Relaxed crystal structures

HfNi10ZnGa8 (I4/m), relaxed in r2SCAN:
{"group": "I4/m", "cell": {"a": 9.224, "c": 5.776}, "sites": [["Hf", "2a", 0, 0, 0], ["Zn", "2b", 0, 0, 0.5], ["Ga", "8h", 0.2984, 0.0921, 0], ["Ga", "8h", 0.2051, 0.4062, 0], ["Ni", "16i", 0.1072, 0.209, 0.2518], ["Ni", "4d", 0, 0.5, 0.25]]}

HfNi5Pt5ZnAl8 (I-4), relaxed in r2SCAN:
{"group": "I-4", "cell": {"a": 9.662, "c": 5.817}, "sites": [["Hf", "2a", 0, 0, 0], ["Zn", "2b", 0, 0, 0.5], ["Al", "8g", 0.2997, 0.0934, 0.0025], ["Al", "8g", 0.2035, 0.4045, -0.0003], ["Pt", "8g", 0.1064, 0.21, 0.2508], ["Ni", "8g", 0.1066, 0.2096, 0.7482], ["Ni", "2c", 0, 0.5, 0.25], ["Pt", "2d", 0, 0.5, 0.75]]}

HfNi10ZnAl8 (I4/m), relaxed in r2SCAN:
{"group": "I4/m", "cell": {"a": 9.229, "c": 5.715}, "sites": [["Hf", "2a", 0, 0, 0], ["Zn", "2b", 0, 0, 0.5], ["Al", "8h", 0.3023, 0.0953, 0], ["Al", "8h", 0.2031, 0.4034, 0], ["Ni", "16i", 0.1055, 0.2079, 0.2504], ["Ni", "4d", 0, 0.5, 0.25]]}

HfNi6Pd4ZnAl8 (I-4), relaxed in r2SCAN:
{"group": "I-4", "cell": {"a": 9.487, "c": 5.869}, "sites": [["Hf", "2a", 0, 0, 0], ["Zn", "2b", 0, 0, 0.5], ["Al", "8g", 0.3059, 0.0904, 0.01], ["Al", "8g", 0.1974, 0.4066, -0.0077], ["Pd", "8g", 0.1059, 0.2104, 0.254], ["Ni", "8g", 0.108, 0.2045, 0.7504], ["Ni", "2c", 0, 0.5, 0.25], ["Ni", "2d", 0, 0.5, 0.75]]}

TiNi5Pt5ZnAl8 (I-4), relaxed in r2SCAN:
{"group": "I-4", "cell": {"a": 9.498, "c": 5.897}, "sites": [["Ti", "2a", 0, 0, 0], ["Zn", "2b", 0, 0, 0.5], ["Al", "8g", 0.2997, 0.098, 0.0014], ["Al", "8g", 0.2027, 0.4015, -0.0005], ["Pt", "8g", 0.1022, 0.2053, 0.2467], ["Ni", "8g", 0.101, 0.203, 0.7523], ["Ni", "2c", 0, 0.5, 0.25], ["Pt", "2d", 0, 0.5, 0.75]]}

TiNi6Pt4ZnAl8 (I-4), relaxed in r2SCAN:
{"group": "I-4", "cell": {"a": 9.416, "c": 5.871}, "sites": [["Ti", "2a", 0, 0, 0], ["Zn", "2b", 0, 0, 0.5], ["Al", "8g", 0.3053, 0.0939, 0.0107], ["Al", "8g", 0.197, 0.4052, -0.0091], ["Pt", "8g", 0.1012, 0.2064, 0.2471], ["Ni", "8g", 0.108, 0.2008, 0.7517], ["Ni", "2c", 0, 0.5, 0.25], ["Ni", "2d", 0, 0.5, 0.75]]}

TiNi6Pt4ZnAl8 (I-4), relaxed in PBEsol:
{"group": "I-4", "cell": {"a": 9.391, "c": 5.868}, "sites": [["Ti", "2a", 0, 0, 0], ["Zn", "2b", 0, 0, 0.5], ["Al", "8g", 0.3049, 0.094, 0.0112], ["Al", "8g", 0.1974, 0.4053, -0.0096], ["Pt", "8g", 0.1009, 0.2066, 0.2471], ["Ni", "8g", 0.1088, 0.1998, 0.7521], ["Ni", "2c", 0, 0.5, 0.25], ["Ni", "2d", 0, 0.5, 0.75]]}

TiNi8Rh3Pt5Zn2Al13 (P1), relaxed in r2SCAN:
{"group": "P1", "cell": {"a": 7.278, "b": 11.197, "c": 5.823, "alpha": 74.96, "beta": 66.43, "gamma": 78.16}, "sites": [["Ti", "1a", -0.0002, -0.0004, 0.0002], ["Zn", "1a", -0.0006, 0.0001, 0.5026], ["Zn", "1a", 0.4976, 0.5, 0.004], ["Al", "1a", 0.4972, 0.5003, 0.4962], ["Al", "1a", 0.3643, 0.1288, 0.75], ["Al", "1a", 0.3625, 0.1264, 0.2581], ["Al", "1a", 0.7374, 0.2512, 0.5028], ["Al", "1a", 0.7356, 0.2547, 0.0071], ["Al", "1a", 0.1264, 0.3798, 0.2466], ["Al", "1a", 0.1229, 0.3773, 0.7494], ["Al", "1a", 0.8787, 0.6209, 0.7556], ["Al", "1a", 0.8817, 0.6239, 0.2406], ["Al", "1a", 0.2617, 0.7456, 0.4959], ["Al", "1a", 0.2631, 0.7427, -0.0037], ["Al", "1a", 0.6347, 0.8702, 0.2434], ["Al", "1a", 0.6358, 0.8727, 0.7489], ["Pt", "1a", 0.0502, 0.194, 0.1255], ["Pt", "1a", 0.8125, 0.4383, 0.6189], ["Pt", "1a", 0.947, 0.8059, 0.3716], ["Pt", "1a", 0.3233, 0.9323, 0.626], ["Pt", "1a", 0.6751, 0.0678, 0.8831], ["Rh", "1a", 0.4288, 0.312, 0.3815], ["Rh", "1a", 0.1886, 0.5605, 0.87], ["Rh", "1a", 0.5717, 0.6875, 0.1218], ["Ni", "1a", 0.0502, 0.197, 0.6257], ["Ni", "1a", 0.4272, 0.3157, 0.8769], ["Ni", "1a", 0.8091, 0.4393, 0.1283], ["Ni", "1a", 0.1907, 0.5613, 0.3758], ["Ni", "1a", 0.573, 0.6824, 0.6209], ["Ni", "1a", 0.9536, 0.8036, 0.8697], ["Ni", "1a", 0.3238, 0.9302, 0.1211], ["Ni", "1a", 0.6741, 0.0658, 0.3779]]}

TiNi5Pt5ZnAl8 (I-4m2), relaxed in r2SCAN:
{"group": "I-4m2", "cell": {"a": 4.204, "c": 30.058}, "sites": [["Ti", "2a", 0, 0, 0], ["Zn", "2b", 0, 0, 0.5], ["Al", "4e", 0, 0, 0.1016], ["Al", "4e", 0, 0, 0.2005], ["Al", "4e", 0, 0, 0.2995], ["Al", "4e", 0, 0, 0.3995], ["Pt", "4f", 0, 0.5, 0.0527], ["Ni", "4f", 0, 0.5, 0.1511], ["Pt", "2c", 0, 0.5, 0.25], ["Ni", "4f", 0, 0.5, 0.5524], ["Pt", "4f", 0, 0.5, 0.6513], ["Ni", "2d", 0, 0.5, 0.75]]}

TiNi5Pt5ZnAl8 (I-4m2), relaxed in PBEsol:
{"group": "I-4m2", "cell": {"a": 4.203, "c": 29.88}, "sites": [["Ti", "2a", 0, 0, 0], ["Zn", "2b", 0, 0, 0.5], ["Al", "4e", 0, 0, 0.1012], ["Al", "4e", 0, 0, 0.2004], ["Al", "4e", 0, 0, 0.2996], ["Al", "4e", 0, 0, 0.3998], ["Pt", "4f", 0, 0.5, 0.0524], ["Ni", "4f", 0, 0.5, 0.1508], ["Pt", "2c", 0, 0.5, 0.25], ["Ni", "4f", 0, 0.5, 0.5518], ["Pt", "4f", 0, 0.5, 0.6511], ["Ni", "2d", 0, 0.5, 0.75]]}

TiNi6Pt4ZnAl8 (I4/mmm), relaxed in PBEsol:
{"group": "I4/mmm", "cell": {"a": 4.008, "c": 31.811}, "sites": [["Ti", "2a", 0, 0, 0], ["Zn", "2b", 0, 0, 0.5], ["Al", "4e", 0, 0, 0.1133], ["Al", "4e", 0, 0, 0.2042], ["Al", "4e", 0, 0, 0.2955], ["Al", "4e", 0, 0, 0.3875], ["Pt", "8g", 0, 0.5, 0.0582], ["Ni", "8g", 0, 0.5, 0.1587], ["Ni", "4d", 0, 0.5, 0.25]]}

HfNi6Pt4ZnAl8 (I4/mmm), relaxed in PBEsol:
{"group": "I4/mmm", "cell": {"a": 4.038, "c": 31.932}, "sites": [["Hf", "2a", 0, 0, 0], ["Zn", "2b", 0, 0, 0.5], ["Al", "4e", 0, 0, 0.1154], ["Al", "4e", 0, 0, 0.2049], ["Al", "4e", 0, 0, 0.2949], ["Al", "4e", 0, 0, 0.3856], ["Pt", "8g", 0, 0.5, 0.0608], ["Ni", "8g", 0, 0.5, 0.1599], ["Ni", "4d", 0, 0.5, 0.25]]}

NbNi6IrPt3ZnAl8 (Imm2), relaxed in PBEsol:
{"group": "Imm2", "cell": {"a": 4.02, "b": 4.004, "c": 31.906}, "sites": [["Nb", "2a", 0, 0, 0.0017], ["Zn", "2a", 0, 0, 0.5008], ["Al", "2a", 0, 0, 0.1133], ["Al", "2a", 0, 0, 0.2038], ["Al", "2a", 0, 0, 0.2947], ["Al", "2a", 0, 0, 0.3863], ["Al", "2a", 0, 0, 0.6119], ["Al", "2a", 0, 0, 0.7039], ["Al", "2a", 0, 0, 0.795], ["Al", "2a", 0, 0, 0.8854], ["Ir", "2b", 0, 0.5, 0.0585], ["Pt", "2b", 0, 0.5, 0.441], ["Pt", "2b", 0, 0.5, 0.5605], ["Pt", "2b", 0, 0.5, 0.9385], ["Ni", "2b", 0, 0.5, 0.1577], ["Ni", "2b", 0, 0.5, 0.2493], ["Ni", "2b", 0, 0.5, 0.3404], ["Ni", "2b", 0, 0.5, 0.6592], ["Ni", "2b", 0, 0.5, 0.7495], ["Ni", "2b", 0, 0.5, 0.8401]]}

TiNi6Pt4ZnAl8 (I4/mmm), relaxed in r2SCAN:
{"group": "I4/mmm", "cell": {"a": 4.023, "c": 31.775}, "sites": [["Ti", "2a", 0, 0, 0], ["Zn", "2b", 0, 0, 0.5], ["Al", "4e", 0, 0, 0.1136], ["Al", "4e", 0, 0, 0.2043], ["Al", "4e", 0, 0, 0.2954], ["Al", "4e", 0, 0, 0.3871], ["Pt", "8g", 0, 0.5, 0.0587], ["Ni", "8g", 0, 0.5, 0.1589], ["Ni", "4d", 0, 0.5, 0.25]]}

TiNi6Pt4ZnAl8 (P4/mmm), relaxed in r2SCAN:
{"group": "P4/mmm", "cell": {"a": 4.024, "c": 31.763}, "sites": [["Al", "1a", 0, 0, 0], ["Al", "1c", 0.5, 0.5, 0], ["Pt", "4i", 0, 0.5, 0.0546], ["Ti", "2g", 0, 0, 0.114], ["Zn", "2h", 0.5, 0.5, 0.1138], ["Pt", "4i", 0, 0.5, 0.1724], ["Al", "2g", 0, 0, 0.2274], ["Al", "2h", 0.5, 0.5, 0.2267], ["Ni", "4i", 0, 0.5, 0.2725], ["Al", "2g", 0, 0, 0.318], ["Al", "2h", 0.5, 0.5, 0.3182], ["Ni", "4i", 0, 0.5, 0.3636], ["Al", "2g", 0, 0, 0.409], ["Al", "2h", 0.5, 0.5, 0.4092], ["Ni", "4i", 0, 0.5, 0.4544], ["Al", "1b", 0, 0, 0.5], ["Al", "1d", 0.5, 0.5, 0.5]]}

TiNi6Pt4ZnAl8 (P-6m2), relaxed in r2SCAN:
{"group": "P-6m2", "cell": {"a": 4.125, "c": 18.113}, "sites": [["Ti", "1a", 0, 0, 0], ["Pt", "2h", "1/3", "2/3", 0.0752], ["Al", "2i", "2/3", "1/3", 0.1157], ["Pt", "2g", 0, 0, 0.1667], ["Al", "2h", "1/3", "2/3", 0.2228], ["Ni", "2i", "2/3", "1/3", 0.2631], ["Al", "2g", 0, 0, 0.3083], ["Ni", "2h", "1/3", "2/3", 0.3591], ["Al", "2i", "2/3", "1/3", 0.4052], ["Ni", "2g", 0, 0, 0.4355], ["Zn", "1d", "1/3", "2/3", 0.5]]}

TiNi6Pt4ZnAl8 (P4mm), relaxed in r2SCAN:
{"group": "P4mm", "cell": {"a": 4.025, "c": 31.737}, "sites": [["Pt", "2c", 0.5, 0, 0], ["Ti", "1a", 0, 0, 0.0571], ["Zn", "1b", 0.5, 0.5, 0.0583], ["Pt", "2c", 0.5, 0, 0.1166], ["Al", "1a", 0, 0, 0.1717], ["Al", "1b", 0.5, 0.5, 0.171], ["Pt", "2c", 0.5, 0, 0.2264], ["Al", "1a", 0, 0, 0.2819], ["Al", "1b", 0.5, 0.5, 0.2822], ["Ni", "2c", 0.5, 0, 0.3276], ["Al", "1a", 0, 0, 0.3733], ["Al", "1b", 0.5, 0.5, 0.3732], ["Ni", "2c", 0.5, 0, 0.4189], ["Al", "1a", 0, 0, 0.4645], ["Al", "1b", 0.5, 0.5, 0.4643], ["Ni", "2c", 0.5, 0, 0.5099], ["Al", "1a", 0, 0, 0.5556], ["Al", "1b", 0.5, 0.5, 0.5555], ["Ni", "2c", 0.5, 0, 0.6012], ["Al", "1a", 0, 0, 0.6465], ["Al", "1b", 0.5, 0.5, 0.6467], ["Ni", "2c", 0.5, 0, 0.6921], ["Al", "1a", 0, 0, 0.7376], ["Al", "1b", 0.5, 0.5, 0.7379], ["Ni", "2c", 0.5, 0, 0.7834], ["Al", "1a", 0, 0, 0.8292], ["Al", "1b", 0.5, 0.5, 0.8286], ["Pt", "2c", 0.5, 0, 0.8833], ["Zn", "1a", 0, 0, 0.9413], ["Ti", "1b", 0.5, 0.5, 0.9422]]}
